Relaxed structures: Fm-3m LiF(100) on Cmc21 Bi2GeO5(100)

4 cells of LiF(100) on 1 of Bi2GeO5(100), with [01-1] along [001]; the film is strained by −2.2% and −4.5% in the plane and +2.6% along its normal. The learned potential PET-MAD placed the film on the substrate, for up to three pairs of terminations. DFT then relaxed up to 6 Å on each side of the interface, with the rest of the substrate held and the rest of the film rigid, and the same atoms of each slab alone.

The interface (12 Bi, 36 F, 6 Ge, 36 Li and 30 O atoms), relaxed in r2SCAN+rVV10:
120
Lattice="5.356 0 0 0 5.4836 0 0 0 56" pbc="T T F"
O 4.488 0.635 7.286
O 1.809 4.865 7.284
Bi 2.648 1.027 8.178
Bi 5.326 4.469 8.173
O 0.733 0.476 9.665
O 3.412 5.013 9.663
O 3.947 2.351 10.497
O 1.27 3.139 10.495
Ge 0.226 1.696 10.784
Ge 2.904 3.795 10.782
O 0.362 1.156 12.431
O 3.04 4.335 12.429
Bi 2.695 1.226 13.429
Bi 0.017 4.258 13.429
O 4.139 0.052 14.699
O 1.461 2.69 14.729
O 4.139 2.794 14.729
O 1.461 5.431 14.699
Bi 0.017 1.516 15.999
Bi 2.695 3.968 15.999
O 3.13 1.806 17.112
O 0.452 3.678 17.112
O 1.132 0.492 18.632
Ge 2.844 1.027 18.632
Ge 0.166 4.457 18.632
O 3.81 4.992 18.632
O 3.13 1.806 20.152
O 0.452 3.678 20.152
Bi 0.017 1.516 21.265
Bi 2.695 3.968 21.265
O 1.461 2.69 22.535
O 4.139 2.794 22.535
O 4.139 0.052 22.564
O 1.461 5.431 22.564
Bi 2.695 1.226 23.834
Bi 0.017 4.258 23.834
O 3.028 4.377 24.839
O 0.351 1.099 24.851
Ge 0.192 1.696 26.472
Ge 2.88 3.807 26.474
O 3.909 2.348 26.716
O 1.226 3.158 26.696
O 0.665 0.569 27.695
O 3.335 4.964 27.671
Bi 5.299 4.404 28.971
Bi 2.618 1.092 29.283
O 1.665 4.951 30.041
O 4.387 0.377 30.066
F 2.673 1.573 31.694
Li 4.141 0.06 32.047
Li 1.387 5.458 32.037
F 0.059 4.119 32.247
F 0.076 1.432 32.395
Li 1.405 2.83 32.406
Li 4.086 2.807 32.418
F 2.782 4.204 32.423
Li 0.082 1.402 34.334
Li 2.76 4.209 34.346
F 1.427 0.071 34.404
F 4.087 0.079 34.412
F 1.434 2.788 34.362
F 4.079 2.781 34.369
Li 0.074 4.199 34.354
Li 2.751 1.407 34.567
Li 1.409 0.05 36.442
Li 4.106 0.052 36.438
F 0.081 1.435 36.441
Li 1.411 2.809 36.445
Li 4.104 2.808 36.445
F 0.08 4.168 36.427
F 2.758 4.169 36.438
F 2.756 1.434 36.46
F 1.42 0.059 38.483
F 4.098 0.059 38.483
Li 0.081 1.43 38.483
Li 2.759 1.43 38.483
F 1.42 2.801 38.483
F 4.098 2.801 38.483
Li 0.081 4.172 38.483
Li 2.759 4.172 38.483
Li 1.42 0.059 40.519
Li 4.098 0.059 40.519
F 0.081 1.43 40.519
F 2.759 1.43 40.519
Li 1.42 2.801 40.519
Li 4.098 2.801 40.519
F 0.081 4.172 40.519
F 2.759 4.172 40.519
F 1.42 0.059 42.554
F 4.098 0.059 42.554
Li 0.081 1.43 42.554
Li 2.759 1.43 42.554
F 1.42 2.801 42.554
F 4.098 2.801 42.554
Li 0.081 4.172 42.554
Li 2.759 4.172 42.554
Li 1.42 0.059 44.59
Li 4.098 0.059 44.59
F 0.081 1.43 44.59
F 2.759 1.43 44.59
Li 1.42 2.801 44.59
Li 4.098 2.801 44.59
F 0.081 4.172 44.59
F 2.759 4.172 44.59
F 1.423 0.059 46.633
F 4.101 0.059 46.633
Li 0.084 1.43 46.637
Li 2.762 1.43 46.637
F 1.423 2.801 46.633
F 4.101 2.801 46.633
Li 0.084 4.172 46.637
Li 2.762 4.172 46.637
Li 1.423 0.057 48.621
Li 4.101 0.057 48.621
Li 1.423 2.799 48.621
Li 4.101 2.799 48.621
F 0.085 1.43 48.703
F 2.763 1.43 48.703
F 0.085 4.172 48.703
F 2.763 4.172 48.703

The strained slab of Fm-3m LiF(100) alone (36 F and 36 Li atoms), relaxed in r2SCAN+rVV10:
72
Lattice="5.356 0 0 0 5.4836 0 0 0 30.24" pbc="T T F"
Li 1.429 0.056 7.011
Li 4.107 0.056 7.011
F 0.089 1.427 6.953
F 2.768 1.428 6.953
Li 1.429 2.798 7.011
Li 4.107 2.799 7.011
F 0.089 4.169 6.952
F 2.768 4.169 6.952
F 1.428 0.057 9.01
F 4.106 0.057 9.01
Li 0.088 1.428 8.998
Li 2.766 1.428 8.997
F 1.428 2.799 9.01
F 4.106 2.799 9.01
Li 0.089 4.17 9
Li 2.767 4.169 8.999
Li 1.426 0.057 11.049
Li 4.104 0.058 11.045
F 0.088 1.428 11.048
F 2.765 1.428 11.048
Li 1.426 2.798 11.047
Li 4.104 2.799 11.049
F 0.088 4.17 11.047
F 2.766 4.17 11.048
F 1.425 0.057 13.084
F 4.103 0.057 13.084
Li 0.086 1.428 13.084
Li 2.764 1.428 13.084
F 1.425 2.799 13.084
F 4.103 2.799 13.084
Li 0.086 4.17 13.084
Li 2.764 4.17 13.084
Li 1.425 0.057 15.12
Li 4.103 0.057 15.12
F 0.086 1.428 15.12
F 2.764 1.428 15.12
Li 1.425 2.799 15.12
Li 4.103 2.799 15.12
F 0.086 4.17 15.12
F 2.764 4.17 15.12
F 1.425 0.057 17.155
F 4.103 0.057 17.155
Li 0.086 1.428 17.155
Li 2.764 1.428 17.155
F 1.425 2.799 17.155
F 4.103 2.799 17.155
Li 0.086 4.17 17.155
Li 2.764 4.17 17.155
Li 1.425 0.057 19.191
Li 4.103 0.057 19.191
F 0.086 1.428 19.191
F 2.764 1.428 19.191
Li 1.425 2.799 19.191
Li 4.103 2.799 19.191
F 0.086 4.17 19.191
F 2.764 4.17 19.191
F 1.428 0.057 21.234
F 4.106 0.057 21.234
Li 0.089 1.428 21.239
Li 2.767 1.428 21.239
F 1.428 2.799 21.234
F 4.106 2.799 21.234
Li 0.089 4.17 21.239
Li 2.767 4.17 21.239
Li 1.428 0.055 23.222
Li 4.106 0.055 23.222
Li 1.428 2.797 23.222
Li 4.106 2.797 23.222
F 0.091 1.428 23.305
F 2.769 1.428 23.305
F 0.091 4.17 23.305
F 2.769 4.17 23.305
